Relaxed structures: GaAs0.1875P0.8125/Al0.4375Ga0.5625P on Al0.4375Ga0.5625P(001)

Each layer is strained to the substrate's lattice, and an alloy is one quasirandom cell.

Bulk GaAs0.1875P0.8125, strained in its (001) plane (GaAs0.1875P0.8125), relaxed in r2SCAN+rVV10:
{"group": "C2", "cell": {"a": 10.894, "b": 10.894, "c": 10.997, "beta": 90.0}, "sites": [["As", "2a", 0, 0.2517, 0], ["As", "4c", 0.0002, 0.9991, 0.251], ["Ga", "4c", 0.1239, 0.6249, 0.3749], ["Ga", "4c", 0.1242, 0.6245, 0.8742], ["Ga", "4c", 0.1244, 0.3756, 0.6258], ["Ga", "4c", 0.1271, 0.3781, 0.1295], ["Ga", "4c", 0.1272, 0.8719, 0.6209], ["Ga", "4c", 0.1276, 0.8722, 0.1216], ["Ga", "4c", 0.1277, 0.1277, 0.3784], ["Ga", "4c", 0.1306, 0.125, 0.8748], ["P", "2a", 0, 0.7482, 0], ["P", "2b", 0, 0.2519, 0.5], ["P", "2b", 0, 0.7482, 0.5], ["P", "4c", 0.0001, 0.5009, 0.749], ["P", "4c", 0.248, 0.4999, 0.0002], ["P", "4c", 0.2481, 0.5001, 0.4999], ["P", "4c", 0.249, 0.7499, 0.7489], ["P", "4c", 0.249, 0.7502, 0.251]]}

A superlattice of the two layers (10 Al, 5 As, 38 Ga and 43 P atoms), relaxed in r2SCAN:
96
Lattice="7.7032 0 0 0 7.7032 0 0 0 32.8537" pbc="T T T"
Ga 3.894 7.69 0.649
Ga 0 3.853 0.696
Ga 3.851 3.864 0.682
Ga 7.657 7.702 0.665
P 5.769 3.863 2.04
P 1.934 3.862 2.058
As 1.933 7.692 2.059
P 5.768 7.692 2.06
Ga 5.735 1.938 3.386
Ga 1.971 1.969 3.439
Ga 5.774 5.764 3.43
Ga 1.927 5.735 3.482
P 3.87 1.942 4.815
As 7.689 1.941 4.812
P 3.867 5.762 4.818
P 7.687 5.76 4.816
Ga 3.896 0 6.155
Ga 3.861 3.854 6.202
Ga 7.694 3.892 6.238
Ga 7.66 7.661 6.19
P 1.933 3.859 7.577
P 5.77 3.858 7.577
As 1.934 7.699 7.576
P 5.77 7.697 7.577
Ga 5.777 1.935 8.931
Ga 5.771 5.768 8.939
Ga 1.925 1.97 8.977
Ga 1.933 5.736 8.986
P 3.866 1.942 10.314
P 7.688 1.942 10.315
P 3.867 5.762 10.314
P 7.688 5.762 10.315
Ga 7.662 0.001 11.65
Ga 3.892 7.697 11.639
Ga 3.864 3.859 11.693
Ga 7.691 3.852 11.702
P 1.933 3.86 13.049
As 1.933 7.696 13.048
P 5.769 7.696 13.045
P 5.77 3.858 13.066
Ga 5.735 1.923 14.396
Ga 1.97 1.97 14.432
Ga 5.773 5.78 14.431
Ga 1.928 5.735 14.469
P 3.861 1.932 15.816
As 7.694 1.931 15.82
P 3.86 5.772 15.813
P 7.692 5.771 15.812
Ga 3.866 3.856 17.184
Al 7.695 3.896 17.222
Al 0.002 7.658 17.21
Ga 3.853 7.7 17.174
P 1.939 3.859 18.552
P 5.769 3.86 18.571
P 1.936 7.696 18.555
P 5.769 7.695 18.555
Al 1.929 1.928 19.91
Ga 5.772 1.924 19.916
Ga 1.941 5.775 19.924
Ga 5.763 5.779 19.931
P 0 1.924 21.272
P 3.85 1.925 21.279
P 0.002 5.779 21.273
P 3.851 5.778 21.295
Al 0 0 22.638
Ga 3.854 0.002 22.644
Ga 3.854 3.85 22.643
Ga 7.702 3.854 22.635
P 1.926 0.001 24.001
P 5.779 0 24.004
P 5.778 3.85 24.004
P 1.926 3.85 24.002
Al 1.927 1.925 25.363
Al 5.776 1.925 25.368
Al 1.926 5.778 25.359
Ga 5.773 5.776 25.364
P 0.002 1.924 26.725
P 3.85 1.926 26.728
P 0 5.778 26.724
P 3.849 5.777 26.727
Al 0.003 3.852 28.083
Ga 3.85 3.854 28.091
Al -0.001 7.702 28.089
Ga 3.855 7.701 28.095
P 5.78 3.849 29.437
P 1.924 0.001 29.454
P 5.78 0.001 29.456
P 1.923 3.85 29.455
Al 1.928 1.925 30.82
Ga 5.773 1.936 30.809
Ga 1.923 5.778 30.813
Ga 5.779 5.766 30.8
P 3.857 1.933 32.176
P 7.696 1.933 32.174
P 3.858 5.769 32.154
P 7.695 5.77 32.171
